Relaxed structures from a DFT study of a Si dangling bond (backed by two N and one O) near the interface of Si4O5N2 on Si(001)

They can include metastable forms and reference structures, such as a clean host or a free molecule. Learned potentials proposed many of the starting structures, and made any amorphous part.

A reaction's end (FH6N22O54Si154, net moment 1 μB), relaxed in r2SCAN:
237
Lattice="11.5491 0 0 0 11.5491 0 -0.5436 -0.5228 28.8671" pbc="T T T"
O 10.91 7.29 0.153
O 0.398 11.35 0.296
O 3.306 11.322 0.316
Si 10.303 11.416 0.496
Si 9.3 3.841 0.567
O 5.149 6.021 0.588
Si 4.575 7.534 0.642
Si 4.948 11.249 0.618
Si 2.197 3.557 0.653
Si 5.197 3.281 0.825
Si 9.468 7.446 0.997
Si 2.275 7.588 1.008
Si 1.849 11.351 1.115
Si 9.563 1.787 1.808
O 5.557 8.072 1.827
Si 5.471 5.235 2.034
Si 1.794 5.527 2.018
Si 9.553 9.577 1.956
Si 5.486 1.453 2.131
Si 1.839 1.825 2.23
Si 9.378 5.515 2.225
Si 5.535 9.662 2.281
Si 1.819 9.422 2.373
Si 7.584 1.719 3.26
Si 11.354 1.857 3.409
Si 7.389 5.604 3.414
Si 11.403 5.559 3.424
Si 7.616 9.651 3.386
Si 3.648 5.56 3.503
Si 11.339 9.454 3.51
Si 3.698 1.722 3.628
Si 3.689 9.565 3.735
Si 7.495 3.649 4.732
Si 7.497 7.609 4.703
Si 7.582 -0.067 4.816
Si 11.354 7.498 4.81
Si 11.361 11.447 4.781
Si 3.697 3.685 4.912
Si 11.377 3.703 4.856
Si 3.697 7.512 4.872
Si 3.64 11.445 5.05
Si 9.405 7.533 6.135
Si 9.476 -0.106 6.192
Si 1.744 3.683 6.235
Si 5.642 3.672 6.214
Si 9.413 3.701 6.161
Si 1.733 7.535 6.186
Si 5.638 7.557 6.183
Si 5.656 11.427 6.22
Si 1.665 -0.114 6.253
Si 9.416 5.63 7.54
Si 1.706 9.476 7.536
Si 9.442 9.479 7.51
Si 1.72 1.782 7.614
Si 5.623 1.768 7.593
Si 9.452 1.794 7.571
Si 1.742 5.629 7.577
Si 5.646 5.627 7.551
Si 5.615 9.482 7.551
Si 3.678 1.756 8.922
Si 7.534 1.762 8.944
Si 3.696 5.636 8.915
Si 7.531 5.633 8.949
Si 11.351 5.634 8.926
Si 3.646 9.499 8.871
Si 7.535 9.492 8.91
Si 11.354 9.487 8.906
Si 11.361 1.783 8.962
Si -0.178 -0.159 10.316
Si 3.658 -0.165 10.285
Si 7.521 -0.157 10.321
Si -0.179 3.701 10.298
Si 3.683 3.682 10.262
Si 7.519 3.686 10.278
Si -0.177 7.589 10.275
Si 3.658 7.599 10.255
Si 7.529 7.586 10.281
Si 1.769 3.664 11.637
Si 5.595 3.692 11.633
Si 9.431 3.652 11.623
Si 9.459 7.611 11.632
Si 5.58 7.665 11.612
Si 1.762 -0.166 11.689
Si 5.562 -0.156 11.665
Si 9.451 -0.151 11.687
Si 1.746 7.564 11.656
Si 9.471 5.622 12.851
Si 5.534 5.702 12.854
Si 5.561 1.764 13.02
Si 1.753 5.592 12.966
Si 1.745 1.761 13.061
Si 9.439 1.767 13.059
Si 1.803 9.467 13.082
Si 5.613 9.528 13.116
Si 9.443 9.497 13.081
Si 7.507 5.787 14.059
Si -0.218 5.443 14.251
Si 3.691 5.679 14.316
Si -0.186 1.715 14.442
Si 7.477 1.733 14.387
Si 3.672 1.819 14.441
Si -0.154 9.426 14.4
Si 3.711 9.465 14.534
Si 7.551 9.627 14.526
Si 7.321 3.867 15.296
Si -0.131 7.37 15.527
Si 7.513 7.556 15.619
Si -0.183 -0.231 15.81
Si 3.736 -0.094 15.823
Si -0.268 3.618 15.838
Si 3.609 3.814 15.755
Si 3.727 7.478 15.882
Si 7.621 -0.008 16.063
Si 9.063 3.862 16.753
Si 5.619 4.45 16.817
Si 9.484 7.091 16.779
Si 1.675 6.884 16.932
Si 1.747 0.177 17.031
H 1.729 1.676 17.044
Si 5.761 6.803 16.984
Si 1.697 4.376 17.069
Si 5.581 -0.036 17.319
N 9.287 5.433 17.412
Si 9.684 -0.035 17.479
O 8.304 2.764 17.787
O 1.357 7.848 18.233
O 5.364 10.111 18.211
N 5.653 1.344 18.442
O 6.042 3.953 18.359
N 9.779 7.636 18.418
O 10.246 1.122 18.533
O 9.485 10.236 18.463
Si 6.904 2.6 18.621
O 1.974 3.713 18.553
O 6.238 6.978 18.562
Si 9.708 6.007 18.946
Si 1.846 -0.052 19.368
Si 9.397 8.939 19.425
O 11.141 5.443 19.454
N 3.561 -0.105 19.621
O 3.41 8.665 19.555
Si 4.423 9.937 19.551
Si 1.802 8.375 19.689
Si 4.54 1.321 19.805
Si 7.136 7.061 19.919
Si 10.87 1.323 20.038
N 1.047 1.487 19.956
Si 1.926 3.04 20.033
N 7.805 8.674 20.015
O 7.414 2.313 20.12
N 8.495 5.916 20.125
N 1.186 9.991 20.06
N 3.486 2.529 20.569
O 1.358 7.102 20.683
O 7.55 -0.305 20.82
Si 0.448 5.7 20.816
O 10.376 9.023 20.771
O 5.403 9.694 20.814
O 10.602 -0.007 20.911
O 10.15 2.501 20.894
O 1.325 4.294 20.978
Si 7.006 9.742 21.069
Si -0.102 10.196 21.186
Si 7.047 1.187 21.25
N 5.367 1.161 21.358
Si 9.016 5.63 21.729
N 10.749 5.87 22.026
H 2.897 0.558 22.097
Si 3.885 1.642 22.085
O 8.638 4.147 22.233
Si 9.261 2.664 22.267
F 5.423 4.818 22.408
O 8.009 1.641 22.467
O 8.077 6.677 22.545
H 5.438 5.729 22.634
O 7.285 9.262 22.611
O 0.539 10.378 22.676
Si 7.231 7.807 23.312
O 5.635 7.361 23.357
O 10.195 2.438 23.557
O 3.95 2.059 23.662
H 1.272 4.745 23.725
Si 10.961 6.162 23.714
O 10.796 7.749 24.061
Si 1.015 10.893 24.166
H 7.007 4.443 24.282
N 0.86 5.463 24.307
O 3.228 8.083 24.33
O 2.524 -0.071 24.371
O 9.645 5.538 24.451
O 0.065 0.554 24.645
Si 4.7 7.502 24.698
Si 3.586 1.042 24.917
Si 10.494 1.67 24.942
N 7.83 7.745 24.911
N 0.881 9.482 25.123
N 7.101 4.949 25.155
Si 8.379 6.075 25.312
Si 10.906 8.755 25.336
O 4.92 0.272 25.42
O 4.593 6.022 25.38
O 9.788 9.915 25.426
Si 2.196 8.499 25.54
O 9.211 0.924 25.596
N 5.382 8.62 25.806
O 10.999 2.79 25.979
Si 1.35 5.546 25.962
Si 7.064 8.833 26.027
N 7.275 10.553 26.018
O 3.03 1.942 26.143
Si 5.733 5.135 26.165
O 1.816 7.074 26.215
Si 8.903 11.019 26.237
O 2.476 4.465 26.392
O 2.964 9.379 26.645
Si 5.936 -0.079 26.651
O 10.879 7.911 26.71
N 5.096 3.666 26.794
N 8.866 6.15 26.936
Si 3.402 3.282 27.014
N 0.005 5.256 27.004
Si 4.458 9.102 27.165
O 6.496 1.295 27.305
Si -0.394 3.617 27.349
O 6.292 6.025 27.415
Si 10.456 6.509 27.417
O 7.452 8.376 27.543
O 9.228 11.011 27.83
Si 6.081 2.75 27.928
Si 7.624 6.79 27.943
N 5.104 10.535 27.876
O 0.724 2.831 28.199
O 4.381 7.882 28.205
O 9.893 3.602 28.325
O 7.434 3.447 28.474
H 1.206 7.311 28.522
N 3.191 2.986 28.731

A reaction's end (FH6N22O54Si154, net moment 1 μB), relaxed in r2SCAN:
237
Lattice="11.5491 0 0 0 11.5491 0 -0.5436 -0.5228 28.8671" pbc="T T T"
O 10.911 7.294 0.161
O 0.401 11.347 0.283
O 3.305 11.323 0.312
Si 10.307 11.416 0.499
Si 9.296 3.84 0.568
O 5.157 6.023 0.582
Si 4.573 7.532 0.649
Si 4.946 11.257 0.63
Si 2.197 3.557 0.657
Si 5.197 3.284 0.827
Si 9.469 7.446 1.011
Si 2.274 7.582 1.011
Si 1.848 11.349 1.112
Si 9.559 1.784 1.805
O 5.563 8.074 1.823
Si 5.475 5.236 2.032
Si 1.791 5.522 2.019
Si 9.551 9.581 1.957
Si 5.486 1.458 2.133
Si 1.836 1.823 2.226
Si 9.377 5.51 2.226
Si 5.538 9.662 2.282
Si 1.818 9.42 2.37
Si 7.584 1.718 3.257
Si 11.352 1.854 3.404
Si 7.388 5.601 3.414
Si 11.401 5.555 3.423
Si 7.617 9.65 3.386
Si 3.649 5.557 3.498
Si 11.339 9.45 3.507
Si 3.695 1.722 3.625
Si 3.689 9.561 3.729
Si 7.491 3.645 4.731
Si 7.498 7.607 4.701
Si 7.582 -0.068 4.815
Si 11.352 7.494 4.807
Si 11.361 11.442 4.776
Si 3.697 3.683 4.909
Si 11.374 3.697 4.853
Si 3.696 7.509 4.867
Si 3.642 11.442 5.043
Si 9.406 7.527 6.132
Si 9.477 -0.112 6.187
Si 1.742 3.679 6.227
Si 5.64 3.669 6.212
Si 9.41 3.696 6.156
Si 1.733 7.529 6.179
Si 5.639 7.552 6.177
Si 1.667 11.426 6.242
Si 5.656 11.423 6.217
Si 5.644 5.623 7.543
Si 9.418 5.624 7.533
Si 1.707 9.468 7.526
Si 5.614 9.477 7.544
Si 9.442 9.474 7.502
Si 1.721 1.774 7.596
Si 5.619 1.764 7.59
Si 9.451 1.789 7.562
Si 1.741 5.623 7.567
Si 3.668 1.746 8.914
Si 7.533 1.755 8.936
Si 11.364 1.774 8.944
Si 3.694 5.63 8.907
Si 7.53 5.627 8.94
Si 11.353 5.627 8.918
Si 3.645 9.488 8.864
Si 7.536 9.486 8.901
Si 11.356 9.481 8.896
Si 3.673 3.673 10.249
Si 3.654 7.589 10.249
Si -0.177 -0.162 10.302
Si 3.652 -0.177 10.277
Si 7.52 -0.166 10.313
Si -0.17 3.689 10.282
Si 7.518 3.679 10.268
Si -0.175 7.583 10.264
Si 7.528 7.579 10.272
Si 9.442 3.636 11.599
Si 1.766 3.669 11.632
Si 5.585 3.669 11.608
Si 1.743 7.56 11.647
Si 9.461 7.606 11.616
Si 5.578 7.652 11.596
Si 1.757 -0.176 11.68
Si 5.558 -0.169 11.651
Si 9.456 -0.157 11.671
Si 9.489 5.607 12.818
Si 5.506 5.677 12.818
Si 5.561 1.747 13.007
Si 1.763 1.759 13.039
Si 9.445 1.757 13.044
Si 1.733 5.6 12.971
Si 1.792 9.457 13.076
Si 5.606 9.516 13.1
Si 9.449 9.495 13.065
Si 7.5 5.718 13.975
Si -0.237 5.463 14.276
Si 3.68 5.675 14.31
Si -0.166 1.725 14.406
Si 7.482 1.706 14.375
Si 3.681 1.814 14.436
Si -0.163 9.421 14.41
Si 3.703 9.465 14.521
Si 7.556 9.62 14.498
Si 7.312 3.841 15.276
Si 7.481 7.501 15.477
Si -0.17 7.385 15.592
Si 3.606 3.807 15.749
Si -0.157 -0.204 15.775
Si 3.75 -0.1 15.818
Si -0.255 3.606 15.82
Si 3.693 7.486 15.871
Si 7.638 -0.037 16.06
Si 9.069 3.789 16.713
Si 9.373 7.015 16.717
Si 5.617 4.447 16.794
Si 5.762 6.796 16.867
Si 1.762 0.184 17.024
Si 1.658 6.874 16.952
H 1.744 1.681 17.073
Si 1.695 4.375 17.058
Si 5.597 -0.032 17.312
Si 9.73 -0.02 17.431
N 9.293 5.362 17.403
O 8.297 2.732 17.786
O 5.402 10.125 18.244
O 6.05 3.971 18.348
O 1.327 7.842 18.272
N 5.651 1.351 18.445
O 6.4 7.076 18.398
O 9.685 10.183 18.381
O 10.227 1.111 18.548
N 9.33 7.556 18.464
Si 6.895 2.611 18.613
O 1.956 3.71 18.554
Si 9.71 5.895 18.935
Si 1.857 -0.051 19.357
O -0.355 5.554 19.428
Si 7.613 7.218 19.424
Si 9.447 9.013 19.434
N 3.574 -0.11 19.634
O 3.442 8.645 19.567
Si 4.437 9.942 19.55
Si 1.825 8.372 19.707
Si 4.539 1.329 19.802
Si 10.863 1.304 20.043
N 1.04 1.478 19.967
Si 1.909 3.039 20.028
N 7.863 8.777 20.048
O 7.382 2.356 20.132
N 8.487 5.863 20.124
N 1.233 9.993 20.077
N 3.471 2.529 20.573
O 1.4 7.109 20.727
O 10.466 8.98 20.725
O 7.52 -0.269 20.821
Si 0.461 5.726 20.84
F 5.939 6.873 20.828
O 5.415 9.601 20.823
O 10.597 -0.046 20.898
O 10.136 2.479 20.904
H 5.353 7.609 20.92
O 1.3 4.296 20.973
Si 7.017 9.78 21.118
Si -0.053 10.193 21.192
Si 7.024 1.226 21.257
N 5.349 1.161 21.365
Si 8.992 5.649 21.749
N 10.736 5.881 22.021
H 2.874 0.537 22.093
Si 3.856 1.623 22.084
O 8.624 4.157 22.239
Si 9.252 2.673 22.278
O 7.986 1.664 22.477
O 8.078 6.727 22.525
O 7.323 9.294 22.635
O 0.555 10.38 22.683
Si 7.229 7.827 23.337
O 5.631 7.473 23.368
O 10.186 2.448 23.564
O 3.933 2.06 23.652
Si 10.953 6.172 23.718
H 1.167 4.658 23.773
O 10.804 7.758 24.062
Si 1.017 10.9 24.183
H 7.081 4.364 24.343
N 0.852 5.463 24.3
O 3.225 8.106 24.334
O 2.525 -0.065 24.376
O 9.627 5.549 24.436
O 0.063 0.566 24.632
Si 4.703 7.528 24.7
Si 3.585 1.049 24.927
N 7.831 7.75 24.929
Si 10.491 1.677 24.951
N 0.875 9.492 25.133
N 7.102 4.957 25.161
Si 8.377 6.085 25.328
Si 10.902 8.762 25.345
O 4.923 0.282 25.415
O 4.601 6.036 25.361
O 9.786 9.924 25.419
Si 2.195 8.51 25.547
O 9.209 0.928 25.595
N 5.376 8.63 25.829
O 11.003 2.801 25.975
Si 1.344 5.55 25.962
Si 7.056 8.838 26.048
N 7.272 10.559 26.022
O 3.027 1.955 26.141
Si 5.727 5.148 26.164
O 1.803 7.079 26.199
Si 8.9 11.022 26.243
O 2.475 4.471 26.38
Si 5.933 -0.073 26.658
O 10.874 7.915 26.713
O 2.957 9.387 26.654
N 5.094 3.677 26.788
N 8.869 6.154 26.945
Si 3.4 3.294 27.02
N 0.003 5.26 27.007
Si 4.449 9.111 27.183
O 6.495 1.308 27.294
Si -0.393 3.62 27.356
O 6.293 6.047 27.402
Si 10.458 6.513 27.429
O 7.46 8.384 27.558
O 9.232 11.013 27.829
Si 6.079 2.76 27.93
N 5.099 10.548 27.881
Si 7.625 6.795 27.956
O 0.732 2.834 28.192
O 4.367 7.886 28.212
O 9.89 3.596 28.321
O 7.435 3.458 28.463
H 1.213 7.302 28.521
N 3.192 2.994 28.729

A reaction's end (FH6N22O54Si154, net moment 1 μB), relaxed in r2SCAN:
237
Lattice="11.5491 0 0 0 11.5491 0 -0.5436 -0.5228 28.8671" pbc="T T T"
O 10.911 7.299 0.144
O 3.307 11.324 0.319
O 0.398 11.35 0.294
Si 10.303 11.417 0.495
Si 2.201 3.559 0.65
Si 9.304 3.843 0.565
O 5.149 6.025 0.584
Si 4.572 7.537 0.641
Si 4.949 11.253 0.622
Si 5.202 3.283 0.824
Si 9.471 7.448 0.993
Si 2.272 7.589 1.012
Si 1.848 11.352 1.115
Si 9.564 1.788 1.806
O 5.557 8.074 1.825
Si 5.473 5.239 2.031
Si 1.795 5.526 2.018
Si 9.554 9.579 1.955
Si 5.488 1.457 2.132
Si 1.839 1.827 2.227
Si 9.381 5.518 2.222
Si 5.536 9.663 2.281
Si 1.82 9.424 2.375
Si 7.586 1.72 3.26
Si 11.355 1.858 3.407
Si 7.392 5.606 3.411
Si 11.405 5.559 3.424
Si 7.618 9.651 3.385
Si 3.651 5.56 3.501
Si 11.339 9.455 3.51
Si 3.698 1.723 3.627
Si 3.69 9.566 3.735
Si 7.497 3.65 4.729
Si 7.498 7.609 4.702
Si 7.584 -0.067 4.815
Si 11.355 7.498 4.809
Si 11.363 11.448 4.78
Si 3.699 3.686 4.911
Si 11.378 3.703 4.856
Si 3.698 7.513 4.871
Si 3.641 11.447 5.049
Si 9.407 7.532 6.134
Si 9.477 -0.106 6.191
Si 1.745 3.683 6.234
Si 5.644 3.672 6.212
Si 9.414 3.7 6.16
Si 1.735 7.534 6.184
Si 5.64 7.556 6.182
Si 5.658 11.427 6.218
Si 1.667 -0.114 6.252
Si 5.648 5.627 7.549
Si 9.418 5.63 7.538
Si 1.707 9.475 7.534
Si 5.617 9.482 7.549
Si 9.444 9.479 7.508
Si 1.722 1.782 7.612
Si 5.625 1.767 7.591
Si 9.453 1.793 7.569
Si 1.744 5.628 7.576
Si 3.679 1.755 8.92
Si 7.535 1.761 8.943
Si 3.697 5.634 8.913
Si 7.532 5.631 8.948
Si 11.353 5.633 8.925
Si 3.648 9.497 8.869
Si 7.537 9.491 8.908
Si 11.356 9.486 8.904
Si 11.362 1.781 8.96
Si -0.177 -0.16 10.314
Si 3.659 -0.167 10.283
Si 7.523 -0.159 10.319
Si -0.178 3.699 10.296
Si 3.684 3.68 10.26
Si 7.52 3.684 10.276
Si -0.176 7.587 10.273
Si 3.66 7.597 10.252
Si 7.53 7.584 10.279
Si 9.433 3.65 11.621
Si 1.771 3.662 11.635
Si 5.597 3.689 11.631
Si 9.46 7.608 11.63
Si 5.582 7.663 11.61
Si 1.763 -0.169 11.687
Si 5.564 -0.159 11.663
Si 9.452 -0.154 11.685
Si 1.747 7.561 11.654
Si 9.473 5.619 12.849
Si 5.536 5.7 12.851
Si 5.562 1.761 13.017
Si 1.754 5.59 12.964
Si 1.746 1.759 13.059
Si 9.44 1.764 13.057
Si 1.803 9.464 13.08
Si 5.614 9.525 13.113
Si 9.444 9.495 13.079
Si 7.508 5.783 14.056
Si -0.217 5.44 14.249
Si 3.693 5.676 14.312
Si -0.184 1.712 14.44
Si 7.477 1.728 14.385
Si 3.674 1.815 14.439
Si -0.153 9.422 14.398
Si 3.712 9.461 14.531
Si 7.551 9.624 14.523
Si 7.321 3.862 15.292
Si -0.129 7.366 15.526
Si 7.514 7.553 15.616
Si -0.182 -0.234 15.808
Si 3.736 -0.099 15.82
Si -0.267 3.615 15.836
Si 3.61 3.81 15.751
Si 3.728 7.475 15.879
Si 7.621 -0.012 16.061
Si 9.063 3.858 16.75
Si 5.619 4.446 16.813
Si 9.484 7.087 16.776
Si 1.677 6.88 16.931
Si 1.748 0.174 17.029
H 1.73 1.673 17.04
Si 5.761 6.799 16.98
Si 1.7 4.372 17.068
Si 5.581 -0.043 17.316
N 9.283 5.43 17.409
Si 9.686 -0.038 17.476
O 8.303 2.759 17.785
O 1.362 7.847 18.229
O 5.364 10.105 18.211
N 5.653 1.338 18.438
O 6.04 3.948 18.355
N 9.779 7.631 18.415
O 10.245 1.119 18.532
O 1.982 3.704 18.548
O 9.487 10.232 18.458
Si 6.902 2.595 18.615
O 6.238 6.972 18.559
Si 9.706 6.003 18.942
Si 1.846 -0.056 19.365
O 11.136 5.435 19.449
Si 9.399 8.935 19.421
N 3.562 -0.111 19.619
O 3.411 8.66 19.561
Si 4.425 9.931 19.551
Si 1.802 8.37 19.689
Si 4.539 1.315 19.801
Si 7.139 7.059 19.913
Si 10.871 1.32 20.036
N 1.048 1.484 19.953
Si 1.926 3.038 20.032
N 7.806 8.671 20.007
O 7.407 2.313 20.117
N 8.494 5.914 20.125
N 1.186 9.988 20.057
N 3.486 2.52 20.569
O 1.344 7.102 20.679
O 7.554 -0.307 20.815
Si 0.446 5.694 20.809
O 10.375 9.021 20.767
O 5.408 9.69 20.814
O 10.602 -0.01 20.91
O 10.146 2.498 20.891
O 1.317 4.288 20.968
Si 7.012 9.738 21.066
Si 7.045 1.181 21.244
Si -0.101 10.193 21.183
N 5.366 1.154 21.355
Si 9.019 5.63 21.729
F 4.037 5.644 22.037
N 10.75 5.873 22.024
H 2.894 0.542 22.096
Si 3.879 1.627 22.08
O 8.633 4.146 22.233
Si 9.26 2.661 22.264
H 4.681 6.28 22.282
O 8.001 1.644 22.463
O 8.065 6.662 22.549
O 7.302 9.256 22.603
O 0.541 10.375 22.672
O 5.614 7.405 23.347
Si 7.22 7.801 23.306
O 10.186 2.432 23.557
H 1.567 5.22 23.647
O 3.955 2.051 23.655
Si 10.962 6.175 23.712
O 10.752 7.769 24.028
Si 1.014 10.887 24.164
H 7.082 4.352 24.338
N 0.861 5.489 24.322
O 3.216 8.076 24.342
O 2.52 -0.07 24.373
O 9.662 5.537 24.465
O 0.058 0.543 24.643
Si 4.696 7.507 24.701
Si 3.582 1.044 24.917
Si 10.491 1.664 24.94
N 7.812 7.735 24.909
N 0.876 9.471 25.116
N 7.112 4.94 25.16
Si 8.384 6.077 25.31
Si 10.895 8.754 25.315
O 4.916 0.275 25.424
O 4.606 6.02 25.37
O 9.78 9.913 25.426
O 9.205 0.922 25.593
Si 2.192 8.499 25.557
N 5.373 8.624 25.812
O 10.993 2.779 25.982
Si 1.356 5.56 25.975
Si 7.056 8.832 26.026
N 7.27 10.553 26.017
O 3.028 1.952 26.137
Si 5.738 5.133 26.162
Si 8.898 11.018 26.236
O 1.851 7.078 26.262
O 2.486 4.481 26.405
O 2.961 9.403 26.644
Si 5.934 -0.077 26.652
O 10.885 7.898 26.683
N 5.101 3.665 26.791
N 8.864 6.155 26.935
Si 3.404 3.288 27.014
N -0.001 5.255 26.989
Si 4.451 9.111 27.168
O 6.5 1.297 27.303
Si -0.392 3.616 27.343
O 6.292 6.031 27.408
Si 10.454 6.509 27.408
O 7.451 8.379 27.542
O 9.225 11.012 27.829
Si 6.086 2.751 27.927
Si 7.623 6.794 27.942
N 5.104 10.541 27.88
O 0.732 2.837 28.193
O 4.37 7.891 28.207
O 9.901 3.608 28.328
O 7.44 3.449 28.468
H 1.199 7.313 28.529
N 3.196 2.986 28.73

A reaction's end (FH6N22O54Si154, net moment 1 μB), relaxed in r2SCAN:
237
Lattice="11.5491 0 0 0 11.5491 0 -0.5436 -0.5228 28.8671" pbc="T T T"
O 10.917 7.308 0.167
O 3.31 11.335 0.326
O 0.4 11.358 0.295
Si 10.305 11.43 0.491
Si 2.2 3.564 0.641
Si 9.302 3.857 0.578
O 5.154 6.034 0.591
Si 4.952 11.263 0.631
Si 4.574 7.543 0.657
Si 5.207 3.293 0.823
Si 9.471 7.458 1.006
Si 2.273 7.597 1.01
Si 1.849 11.359 1.116
Si 9.562 1.797 1.808
O 5.552 8.078 1.848
Si 5.473 5.244 2.036
Si 1.789 5.532 2.008
Si 9.552 9.592 1.954
Si 5.489 1.468 2.135
Si 1.837 1.836 2.223
Si 9.372 5.529 2.233
Si 5.534 9.671 2.29
Si 1.819 9.431 2.375
Si 7.586 1.729 3.261
Si 11.354 1.866 3.405
Si 7.386 5.616 3.418
Si 11.404 5.566 3.418
Si 7.618 9.662 3.387
Si 3.643 5.567 3.494
Si 11.338 9.464 3.507
Si 3.696 1.733 3.623
Si 3.687 9.575 3.738
Si 7.496 3.658 4.729
Si 7.497 7.619 4.701
Si 7.582 -0.057 4.816
Si 11.379 3.712 4.85
Si 11.356 7.505 4.802
Si 11.362 11.456 4.778
Si 3.695 3.695 4.905
Si 3.695 7.518 4.864
Si 3.64 -0.091 5.047
Si 9.409 7.536 6.126
Si 1.666 -0.106 6.248
Si 5.656 -0.114 6.217
Si 9.476 -0.098 6.189
Si 1.744 3.691 6.228
Si 5.639 3.681 6.204
Si 9.416 3.709 6.152
Si 1.734 7.539 6.177
Si 5.636 7.561 6.175
Si 5.646 5.632 7.543
Si 9.42 5.635 7.532
Si 1.708 9.48 7.525
Si 5.614 9.485 7.54
Si 9.446 9.48 7.498
Si 1.722 1.791 7.604
Si 5.622 1.781 7.584
Si 9.454 1.806 7.561
Si 1.743 5.635 7.57
Si 3.677 1.766 8.912
Si 7.534 1.78 8.93
Si 11.364 1.791 8.949
Si 3.696 5.64 8.908
Si 7.533 5.631 8.937
Si 11.354 5.639 8.919
Si 3.647 9.5 8.86
Si 7.537 9.483 8.892
Si 11.357 9.489 8.893
Si 3.657 7.603 10.247
Si -0.174 -0.153 10.293
Si 3.66 -0.16 10.265
Si 7.526 -0.154 10.274
Si -0.173 3.705 10.289
Si 3.683 3.688 10.257
Si 7.522 3.695 10.28
Si -0.174 7.594 10.266
Si 7.527 7.576 10.271
Si 5.582 -0.158 11.619
Si 9.443 -0.152 11.641
Si 1.77 3.673 11.634
Si 5.592 3.697 11.632
Si 9.445 3.651 11.619
Si 9.459 7.602 11.617
Si 5.579 7.654 11.602
Si 1.765 -0.162 11.667
Si 1.746 7.574 11.652
Si 9.496 5.619 12.852
Si 5.51 5.702 12.87
Si 5.585 1.744 12.984
Si 9.438 1.745 13.03
Si 1.753 1.761 13.043
Si 1.75 5.603 12.967
Si 9.43 9.507 13.033
Si 1.803 9.482 13.07
Si 5.631 9.538 13.07
Si 7.515 5.781 14.024
Si -0.197 5.466 14.281
Si -0.19 1.688 14.406
Si 7.485 1.731 14.373
Si 3.703 1.803 14.393
Si 3.656 5.706 14.354
Si -0.183 9.457 14.352
Si 3.744 9.51 14.485
Si 7.555 9.639 14.494
Si 7.325 3.871 15.274
Si -0.16 7.431 15.509
Si 7.526 7.557 15.561
Si 3.655 3.771 15.713
Si -0.166 -0.241 15.813
Si 3.735 -0.08 15.821
Si 11.241 3.582 15.789
Si 3.747 7.57 15.862
Si 7.624 -0.006 16.051
Si 9.057 3.866 16.742
Si 5.628 4.452 16.804
Si 9.47 7.103 16.773
Si 5.779 6.813 16.915
Si 1.669 7.228 16.922
H 1.757 1.783 16.997
Si 1.735 3.31 16.992
Si 1.777 11.218 17.048
Si 5.583 -0.028 17.315
N 9.297 5.437 17.399
H 1.741 5.808 17.371
Si 9.69 -0.034 17.472
O 8.306 2.767 17.774
O 1.28 8.134 18.23
O 5.37 10.123 18.214
O 6.057 3.97 18.349
N 5.655 1.36 18.435
O 6.358 6.99 18.447
N 9.752 7.641 18.419
O 10.248 1.128 18.526
O 9.468 10.245 18.465
Si 6.909 2.608 18.611
O 1.992 3.685 18.573
Si 9.71 6.006 18.938
Si 1.85 -0.045 19.382
Si 9.389 8.952 19.431
O 11.133 5.442 19.453
N 3.57 -0.081 19.612
O 3.409 8.69 19.579
Si 4.428 9.956 19.555
Si 1.793 8.453 19.723
Si 4.552 1.333 19.808
Si 7.185 7.066 19.824
N 1.048 1.489 19.947
Si 10.867 1.339 20.031
N 7.799 8.663 20.029
O 7.426 2.319 20.108
Si 1.934 3.034 20.065
N 8.489 5.922 20.118
N 1.208 10.048 20.169
N 3.493 2.525 20.606
O 1.353 7.119 20.632
O 7.574 -0.304 20.812
Si 0.453 5.715 20.802
O 10.372 9.056 20.769
O 5.412 9.73 20.817
O 10.578 0.027 20.921
O 10.163 2.534 20.881
F 6.062 6.788 20.902
O 1.336 4.31 20.974
Si 7.012 9.748 21.082
Si 7.072 1.186 21.238
Si -0.125 10.237 21.229
N 5.392 1.168 21.353
Si 9.023 5.662 21.733
N 10.761 5.89 22.023
H 2.941 0.501 22.106
Si 3.904 1.606 22.095
O 8.642 4.17 22.229
Si 9.276 2.688 22.258
O 8.026 1.66 22.453
O 8.123 6.718 22.564
O 7.315 9.279 22.614
O 0.463 10.424 22.736
Si 7.231 7.822 23.327
O 5.648 7.442 23.401
O 10.208 2.449 23.549
O 3.965 2.052 23.662
H 1.288 4.767 23.734
Si 10.97 6.181 23.717
O 10.813 7.768 24.069
Si 0.997 10.923 24.21
H 7.071 4.409 24.328
N 0.869 5.482 24.314
O 2.515 -0.052 24.382
O 3.23 8.111 24.354
O 9.659 5.554 24.462
O 0.076 0.598 24.711
Si 4.709 7.527 24.707
Si 3.587 1.049 24.929
N 7.847 7.764 24.928
Si 10.479 1.7 24.953
N 7.114 4.97 25.168
N 0.882 9.505 25.154
Si 8.394 6.1 25.321
Si 10.907 8.773 25.345
O 4.916 0.275 25.434
O 4.598 6.041 25.389
O 9.794 9.94 25.423
O 9.191 0.944 25.582
Si 2.202 8.523 25.561
N 5.384 8.632 25.84
O 10.947 2.836 25.988
Si 1.357 5.569 25.971
Si 7.067 8.842 26.043
N 7.276 10.564 26.027
O 3.035 1.966 26.141
Si 5.739 5.159 26.169
O 1.816 7.096 26.231
Si 8.901 11.038 26.233
O 2.485 4.487 26.397
Si 5.939 -0.071 26.663
O 10.873 7.933 26.722
O 2.967 9.4 26.672
N 5.106 3.684 26.793
N 8.875 6.161 26.949
Si 3.411 3.304 27.015
N 0.015 5.28 27.017
Si 4.462 9.117 27.187
O 6.498 1.31 27.303
Si -0.394 3.645 27.361
O 6.299 6.045 27.422
Si 10.462 6.529 27.43
O 7.466 8.393 27.56
O 9.237 11.04 27.825
Si 6.091 2.766 27.925
N 5.111 10.552 27.894
Si 7.632 6.805 27.951
O 0.739 2.84 28.176
O 4.381 7.902 28.232
O 9.922 3.637 28.373
O 7.454 3.455 28.46
H 1.213 7.329 28.524
N 3.2 2.999 28.73
